Relaxed structures from a DFT study of a 4-layer stack of H-MoTe2 in AbA BcB CaC AbA stacking; sites lettered from the bottom, anions in capitals

They can include metastable forms, forms that only their symmetry keeps from distorting, and reference structures, such as a clean host or a free molecule. Many lattices were held, and may come from another functional.

A free-standing sheet (4 Mo and 8 Te atoms), relaxed in optB86b-vdW:
12
Lattice="3.047 -1.7592 0 3.047 1.7592 0 0 0 39" pbc="T T F"
Te 0 0 7.059
Mo 2.031 0 8.874
Te 0 0 10.694
Te 2.031 0 14.14
Mo 4.063 0 15.956
Te 2.031 0 17.777
Te 4.063 0 21.224
Mo 0 0 23.04
Te 4.063 0 24.861
Te 0 0 28.307
Mo 2.031 0 30.125
Te 0 0 31.942
